Relaxed structures from a DFT study of these cases:
- TiCl4 adsorbed on a full inhibitor layer of acetylacetone (enol) (bound by Hacac + NH2* → C5H7O2* + NH3; 3.4 per nm²) on amorphous Si3N4 with 4.3 NH2 and 4.3 NH per nm²
- the reaction [C5H7O2]* + TiCl4 → Cl* + [C5H7O2]TiCl3 at a full inhibitor layer of acetylacetone (enol) (bound by Hacac + NH2* → C5H7O2* + NH3; 3.4 per nm²) on amorphous Si3N4 with 4.3 NH2 and 4.3 NH per nm²
- TiCl4 adsorbed on a full inhibitor layer of acetylacetone (enol) (bound by Hacac + NH2* → C5H7O2* + NH3; 3.4 per nm²), less one molecule per cell, on amorphous Si3N4 with 4.3 NH2 and 4.3 NH per nm²
- the reaction N-H* + TiCl4 → N-TiCl3* + HCl at a full inhibitor layer of acetylacetone (enol) (bound by Hacac + NH2* → C5H7O2* + NH3; 3.4 per nm²), less one molecule per cell, on amorphous Si3N4 with 4.3 NH2 and 4.3 NH per nm²
- the reaction [C5H7O2]* + TiCl4 → Cl* + [C5H7O2]TiCl3 at a full inhibitor layer of acetylacetone (enol) (bound by Hacac + NH2* → C5H7O2* + NH3; 3.4 per nm²), less one molecule per cell, on amorphous Si3N4 with 4.3 NH2 and 4.3 NH per nm²

They can include metastable forms and reference structures, such as a clean host or a free molecule. Learned potentials proposed many of the starting structures, and made any amorphous part.

A slab (C15Cl3H42N43O6Si31Ti), relaxed in r2SCAN+rVV10 with the first 39 atoms held:
141
Lattice="10.7284 0 0 0.5929 10.8538 0 0 0 27.5" pbc="T T F"
H 2.188 4.547 6
H 5.754 2.33 6.18
H 10.494 4.261 6.169
H 3.997 7.335 6.398
H 6.981 8.052 6.417
H 3.483 2.948 6.589
H 6.258 10.457 6.727
H 5.228 4.859 6.786
Si 1.007 4.577 6.898
H 1.956 8.568 7.009
H 10.335 1.802 7.178
N 3.734 6.919 7.282
Si 5.192 1.868 7.478
N 3.711 2.662 7.536
N 8.811 6.255 7.483
H 2.967 10.382 7.474
N 5.474 0.144 7.553
H 8.732 0.884 7.605
H 11.187 8.916 7.608
N 0.959 6.191 7.706
Si 7.428 7.49 7.714
N 8.138 0.096 7.828
Si 4.791 5.75 7.882
Si 2.231 7.385 7.867
N 10.335 8.554 8.019
N 1.193 3.546 8.275
Si 10.277 6.88 8.401
N 3.258 10.443 8.433
Si 10.619 2.415 8.501
N 6.178 6.616 8.522
Si 6.697 0.455 8.707
N 6.376 2.136 8.839
Si 2.889 3.427 8.774
Si 9.291 9.658 8.783
Si 8.696 4.95 8.914
N 7.897 8.588 8.904
N 9.094 3.269 8.985
N 3.942 4.813 9.137
N 2.371 7.853 9.543
Si 2.266 0.799 9.614
N 0.546 1.148 9.57
Si 3.488 9.263 9.638
Si 7.497 3.03 9.833
N 9.785 5.966 9.796
N 7.273 4.74 9.892
N 3.081 2.271 10.002
N 4.987 8.638 10.028
Si 6.647 8.909 10.045
Si 6.42 6.197 10.217
N 7.106 10.527 10.338
N 9.653 10.532 10.306
Si 3.926 5.097 10.823
N 3.428 10.571 10.805
Si 10.527 0.273 10.902
Si 1.957 7.071 11.102
N 7.064 7.567 11.088
N 5.004 6.294 11.24
N 2.295 5.334 11.281
N 7.787 2.469 11.452
Si 10.006 5.772 11.463
Si 8.432 10.349 11.5
Si 3.669 2.451 11.621
N 4.649 3.799 11.618
Si 4.687 7.95 11.639
N 0.968 9.702 11.638
N 11.101 7.067 11.734
N 10.476 4.116 11.831
N 3.024 7.989 12.135
N 4.745 1.273 12.227
N 10.477 1.377 12.278
Si 9.386 2.754 12.294
Si 1.413 4.23 12.316
Si 4.388 10.704 12.254
Si 10.64 8.581 12.431
N 8.961 8.882 12.353
H 5.114 4.075 12.476
Si 7.921 7.54 12.534
Si 6.466 1.774 12.559
N 2.209 2.701 12.57
N 8.725 6.051 12.588
N 5.276 9.277 12.612
N 7.407 0.396 12.879
Si 2.144 9.342 12.871
Si 1.279 1.373 13.188
N 2.94 10.831 13.311
H 9.071 5.808 13.52
H 5.246 9.043 13.607
H 7.798 10.674 13.687
O 1.262 4.919 13.821
N 6.321 2.783 13.939
H 3.86 5.697 13.894
O 6.978 7.609 13.915
N 0.867 8.768 13.885
N 8.927 3.054 13.994
H 8.656 4.033 14.077
H 5.367 2.833 14.285
H 3.696 3.992 14.358
H 9.761 2.96 14.573
H 1.011 8.025 14.559
O 0.757 1.688 14.744
C 3.503 5.019 14.675
C 2.043 5.194 14.856
O 4.266 7.98 14.914
H 9.371 7.711 15.055
H 8.808 9.383 15.058
C 7.253 7.951 15.179
O 9.949 5.715 15.303
H 3.253 0.942 15.485
Ti 7.354 2.285 15.51
C 8.638 8.389 15.481
H 4.058 5.214 15.588
O 8.981 0.97 15.689
Cl 6.118 0.32 15.808
C 1.182 1.195 15.907
C 1.474 5.608 16.019
C 4.86 7.969 15.996
C 6.294 7.972 16.145
C 2.609 1.411 16.235
H 2.825 2.483 16.213
C 10.785 5.827 16.203
H 8.795 8.449 16.555
C 9.618 0.561 16.693
C 0.312 0.594 16.775
Cl 5.658 3.295 16.763
H 2.134 5.792 16.857
Cl 8.702 3.486 17.002
H 3.013 8.152 17.061
H 6.659 8.181 17.143
H 2.872 1.024 17.216
C 4.072 8.039 17.283
C 10.368 6.26 17.588
H 0.743 0.237 17.701
H 9.285 6.318 17.653
H 8.485 10.611 17.669
H 10.817 7.232 17.816
C 8.886 0.12 17.922
H 4.237 7.132 17.873
H 4.418 8.879 17.891
H 10.739 5.552 18.332
H 10.045 10.229 18.481
H 8.764 1.003 18.559

A slab (C15Cl4H43N43O6Si31Ti), relaxed in r2SCAN+rVV10 with the first 39 atoms held:
143
Lattice="10.7284 0 0 0.5929 10.8538 0 0 0 27.5" pbc="T T F"
H 2.188 4.547 6
H 5.754 2.33 6.18
H 10.494 4.261 6.169
H 3.997 7.335 6.398
H 6.981 8.052 6.417
H 3.483 2.948 6.589
H 6.258 10.457 6.727
H 5.228 4.859 6.786
Si 1.007 4.577 6.898
H 1.956 8.568 7.009
H 10.335 1.802 7.178
N 3.734 6.919 7.282
Si 5.192 1.868 7.478
N 3.711 2.662 7.536
N 8.811 6.255 7.483
H 2.967 10.382 7.474
N 5.474 0.144 7.553
H 8.732 0.884 7.605
H 11.187 8.916 7.608
N 0.959 6.191 7.706
Si 7.428 7.49 7.714
N 8.138 0.096 7.828
Si 4.791 5.75 7.882
Si 2.231 7.385 7.867
N 10.335 8.554 8.019
N 1.193 3.546 8.275
Si 10.277 6.88 8.401
N 3.258 10.443 8.433
Si 10.619 2.415 8.501
N 6.178 6.616 8.522
Si 6.697 0.455 8.707
N 6.376 2.136 8.839
Si 2.889 3.427 8.774
Si 9.291 9.658 8.783
Si 8.696 4.95 8.914
N 7.897 8.588 8.904
N 9.094 3.269 8.985
N 3.942 4.813 9.137
N 2.371 7.853 9.543
Si 2.25 0.794 9.616
N 0.528 1.132 9.568
Si 3.486 9.262 9.635
Si 7.503 3.024 9.838
N 9.806 5.96 9.779
N 7.274 4.737 9.891
N 3.062 2.262 10
N 4.982 8.642 10.027
Si 6.643 8.92 10.037
Si 6.422 6.195 10.208
N 7.107 10.53 10.347
N 9.646 10.498 10.333
Si 3.937 5.096 10.826
N 3.411 10.561 10.808
Si 10.525 0.254 10.917
Si 1.97 7.085 11.113
N 7.05 7.579 11.072
N 5.013 6.293 11.235
N 2.325 5.356 11.333
N 7.813 2.441 11.446
Si 10.054 5.746 11.434
Si 8.42 10.318 11.531
Si 3.679 2.448 11.609
N 4.662 3.784 11.566
Si 4.717 7.948 11.639
N 11.113 7.057 11.745
N 0.951 9.674 11.65
N 10.546 4.105 11.772
N 4.747 1.262 12.231
N 3.045 8.003 12.153
Si 4.381 10.705 12.25
N 10.519 1.363 12.29
Si 9.451 2.77 12.268
Si 1.438 4.241 12.342
H 5.186 3.964 12.422
N 8.938 8.826 12.395
Si 6.479 1.751 12.544
N 8.751 5.996 12.498
Si 7.924 7.457 12.504
Si 10.627 8.555 12.463
N 2.244 2.725 12.592
N 5.289 9.289 12.604
N 7.398 0.369 12.912
Si 2.133 9.355 12.871
Si 1.303 1.396 13.225
H 8.554 5.273 13.184
N 2.943 10.828 13.313
H 5.59 9.196 13.568
N 6.206 2.908 13.767
H 7.87 10.682 13.768
N 9.055 3.285 13.852
H 3.871 4.623 13.92
O 1.184 4.88 13.915
H 3.476 6.331 13.856
N 0.87 8.764 13.901
H 6.956 3.497 14.1
Cl 6.749 7.206 14.2
H 9.8 3.78 14.33
H 8.654 2.611 14.488
H 5.55 2.686 14.502
C 3.453 5.447 14.503
H 0.956 8.06 14.621
O 0.9 1.742 14.807
C 2.042 5.172 14.885
H 3.337 2.708 14.952
H 3.641 0.999 15.22
H 4.087 5.622 15.37
O 7.099 10.029 15.542
C 3.184 1.89 15.657
H 9.382 1.096 15.868
C 1.721 1.689 15.884
C 1.69 5.198 16.208
H 9.7 2.779 16.283
Cl 7.227 4.424 16.42
O 9.041 7.801 16.352
O 10.049 5.363 16.454
H 3.685 2.124 16.594
C 9.481 1.798 16.701
C 7.358 10.227 16.727
H 0.812 8.82 16.828
C 0.451 5.073 16.92
H 2.543 5.268 16.874
C 1.247 1.484 17.135
Ti 8.212 6.346 17.103
C 9.443 8.854 17.097
H 5.36 10.792 17.23
H 8.554 1.85 17.266
C 8.646 9.915 17.339
Cl 6.218 7.33 17.493
C 5.773 0.07 17.623
H 6.009 1.14 17.639
C 10.603 1.382 17.607
C 10.823 8.73 17.65
H 1.988 1.406 17.922
H 10.97 7.754 18.116
H 9.001 10.606 18.098
C 0.595 4.621 18.344
H 11.03 9.515 18.373
H 1.472 3.987 18.457
H 6.425 10.559 18.649
H 10.433 4.092 18.674
O 10.378 1.034 18.763
H 0.719 5.49 18.997
Cl 8.75 6.26 19.238

A slab (C10ClH36N43O4Si31), relaxed in r2SCAN+rVV10 with the first 39 atoms held:
125
Lattice="10.7284 0 0 0.5929 10.8538 0 0 0 27.5" pbc="T T F"
H 2.188 4.547 6
H 5.754 2.33 6.18
H 10.494 4.261 6.169
H 3.997 7.335 6.398
H 6.981 8.052 6.417
H 3.483 2.948 6.589
H 6.258 10.457 6.727
H 5.228 4.859 6.786
Si 1.007 4.577 6.898
H 1.956 8.568 7.009
H 10.335 1.802 7.178
N 3.734 6.919 7.282
Si 5.192 1.868 7.478
N 3.711 2.662 7.536
N 8.811 6.255 7.483
H 2.967 10.382 7.474
N 5.474 0.144 7.553
H 8.732 0.884 7.605
H 11.187 8.916 7.608
N 0.959 6.191 7.706
Si 7.428 7.49 7.714
N 8.138 0.096 7.828
Si 4.791 5.75 7.882
Si 2.231 7.385 7.867
N 10.335 8.554 8.019
N 1.193 3.546 8.275
Si 10.277 6.88 8.401
N 3.258 10.443 8.433
Si 10.619 2.415 8.501
N 6.178 6.616 8.522
Si 6.697 0.455 8.707
N 6.376 2.136 8.839
Si 2.889 3.427 8.774
Si 9.291 9.658 8.783
Si 8.696 4.95 8.914
N 7.897 8.588 8.904
N 9.094 3.269 8.985
N 3.942 4.813 9.137
N 2.371 7.853 9.543
Si 2.261 0.798 9.612
N 0.54 1.132 9.551
Si 3.487 9.262 9.631
Si 7.501 3.025 9.84
N 9.789 5.969 9.787
N 7.272 4.736 9.888
N 3.067 2.269 10.008
N 4.986 8.64 10.023
Si 6.647 8.917 10.041
Si 6.425 6.192 10.214
N 7.103 10.531 10.346
N 9.647 10.518 10.314
Si 3.93 5.095 10.826
N 3.426 10.564 10.802
Si 10.531 0.257 10.889
Si 1.961 7.076 11.108
N 7.057 7.578 11.087
N 5.012 6.293 11.237
N 2.311 5.349 11.31
Si 10.028 5.752 11.446
N 7.799 2.448 11.451
Si 8.425 10.349 11.513
Si 3.663 2.456 11.629
N 4.643 3.796 11.602
Si 4.7 7.946 11.626
N 0.968 9.676 11.611
N 11.104 7.06 11.74
N 10.516 4.113 11.791
N 3.038 7.994 12.148
N 4.744 1.273 12.247
Si 4.383 10.712 12.247
N 10.503 1.355 12.252
Si 9.441 2.767 12.294
Si 1.425 4.241 12.342
Si 10.638 8.571 12.433
N 8.955 8.87 12.37
H 5.146 4.002 12.464
N 8.712 6.006 12.517
Si 7.942 7.502 12.515
Si 6.47 1.784 12.556
N 2.22 2.715 12.6
N 5.28 9.282 12.597
N 7.394 0.391 12.904
Si 2.137 9.361 12.85
Si 1.274 1.379 13.204
N 2.949 10.832 13.305
H 8.853 5.58 13.43
H 5.497 9.135 13.575
H 7.88 10.679 13.735
N 6.225 2.917 13.811
N 9.075 3.1 13.93
O 1.204 4.916 13.854
H 3.629 6.181 13.852
N 0.866 8.794 13.874
H 7.07 3.35 14.176
H 9.609 3.831 14.393
H 3.783 4.505 14.366
Cl 6.953 7.467 14.358
H 9.011 2.293 14.534
H 5.543 2.705 14.524
H 0.952 8.129 14.631
C 3.396 5.484 14.663
O 0.773 1.621 14.767
C 1.92 5.422 14.85
H 9.588 0.047 14.862
H 3.426 1.794 15.168
O 9.75 5.518 15.388
H 3.903 5.814 15.568
C 1.487 1.283 15.869
C 9.948 10.843 15.926
C 2.78 2.005 16.027
H 2.596 3.082 16.043
C 1.299 5.858 15.98
H 9.144 10.127 16.09
C 10.592 5.835 16.23
H 9.045 0.984 16.261
C 11.156 10.4 16.711
C 1.046 0.367 16.752
H 1.93 6.241 16.771
H 3.291 1.714 16.942
O 11.119 9.371 17.374
H 1.703 0.13 17.58
C 10.162 6.253 17.609
H 9.105 6.038 17.744
H 10.338 7.327 17.72
H 10.756 5.75 18.375
